Relaxed structures from a DFT study of these cases:
- an inhibitor layer of CF3COOH (bound by CF3COOH → C2O2F3* + ½ H2) on bare Cu(111)
- a full inhibitor layer of CF3COOH (bound by CF3COOH → C2O2F3* + ½ H2) on bare Cu(111)

They can include metastable forms and reference structures, such as a clean host or a free molecule. Learned potentials proposed many of the starting structures, and made any amorphous part.

A slab (C2Cu108F3O2), relaxed in r2SCAN+rVV10 with the first 54 atoms held:
115
Lattice="13.0813 0 0 -6.5407 11.3288 0 0 0 25" pbc="T T F"
Cu 2.907 0 6
Cu 7.267 0 6
Cu 11.628 0 6
Cu 0.727 1.259 6
Cu 5.087 1.259 6
Cu 9.448 1.259 6
Cu -1.454 2.518 6
Cu 2.907 2.518 6
Cu 7.267 2.518 6
Cu 0.727 3.776 6
Cu 5.087 3.776 6
Cu 9.448 3.776 6
Cu -1.454 5.035 6
Cu 2.907 5.035 6
Cu 7.267 5.035 6
Cu -3.634 6.294 6
Cu 0.727 6.294 6
Cu 5.087 6.294 6
Cu -1.454 7.553 6
Cu 2.907 7.553 6
Cu 7.267 7.553 6
Cu -3.634 8.811 6
Cu 0.727 8.811 6
Cu 5.087 8.811 6
Cu -5.814 10.07 6
Cu -1.453 10.07 6
Cu 2.907 10.07 6
Cu 1.454 0 8.056
Cu 5.814 0 8.056
Cu 10.174 0 8.056
Cu -0.727 1.259 8.056
Cu 3.634 1.259 8.056
Cu 7.994 1.259 8.056
Cu 1.454 2.518 8.056
Cu 5.814 2.518 8.056
Cu 10.174 2.518 8.056
Cu -0.727 3.776 8.056
Cu 3.634 3.776 8.056
Cu 7.994 3.776 8.056
Cu -2.907 5.035 8.056
Cu 1.454 5.035 8.056
Cu 5.814 5.035 8.056
Cu -0.727 6.294 8.056
Cu 3.634 6.294 8.056
Cu 7.994 6.294 8.056
Cu -2.907 7.553 8.056
Cu 1.454 7.553 8.056
Cu 5.814 7.553 8.056
Cu -5.087 8.811 8.056
Cu -0.727 8.811 8.056
Cu 3.634 8.811 8.056
Cu -2.907 10.07 8.056
Cu 1.454 10.07 8.056
Cu 5.814 10.07 8.056
Cu 2.172 1.245 10.096
Cu 6.531 1.249 10.096
Cu 10.89 1.246 10.093
Cu -0.01 2.502 10.096
Cu 4.35 2.504 10.095
Cu 8.711 2.508 10.095
Cu 2.168 3.761 10.092
Cu 6.533 3.763 10.096
Cu 10.893 3.762 10.095
Cu -0.006 5.018 10.091
Cu 4.349 5.022 10.091
Cu 8.715 5.023 10.096
Cu -2.187 6.28 10.096
Cu 2.184 6.296 10.128
Cu 6.535 6.283 10.091
Cu -0.006 7.538 10.097
Cu 8.717 7.542 10.092
Cu 4.346 7.551 10.145
Cu -2.184 8.799 10.096
Cu 2.18 8.784 10.121
Cu 6.515 8.796 10.127
Cu 4.362 10.043 10.122
Cu -4.365 10.055 10.091
Cu -0.006 10.06 10.092
Cu -2.187 11.316 10.096
Cu 2.172 11.317 10.088
Cu 6.533 11.315 10.097
Cu 11.623 0.013 12.123
Cu 0.72 1.246 12.137
Cu 5.075 1.239 12.134
Cu 9.432 1.252 12.132
Cu 2.895 2.49 12.136
Cu 7.255 2.498 12.136
Cu 11.615 2.505 12.136
Cu 5.079 3.741 12.135
Cu 0.712 3.752 12.133
Cu 9.436 3.756 12.134
Cu -1.472 5.01 12.134
Cu 2.896 4.983 12.122
Cu 7.267 5.004 12.135
Cu 5.101 6.231 12.1
Cu 0.684 6.258 12.123
Cu 9.443 6.27 12.136
Cu -1.473 7.532 12.135
Cu 7.284 7.516 12.12
Cu -3.639 8.792 12.131
Cu 0.685 8.802 12.122
Cu -5.794 10.071 12.122
Cu -1.47 10.054 12.136
Cu 2.874 10.089 12.103
Cu -3.637 11.313 12.135
Cu 0.706 11.318 12.132
Cu 2.87 7.52 12.229
Cu 5.103 8.809 12.229
O 3.006 7.596 14.212
O 4.963 8.719 14.206
C 3.988 8.151 14.751
C 4.025 8.146 16.297
F 5.124 7.51 16.724
F 2.96 7.54 16.817
F 4.063 9.403 16.759
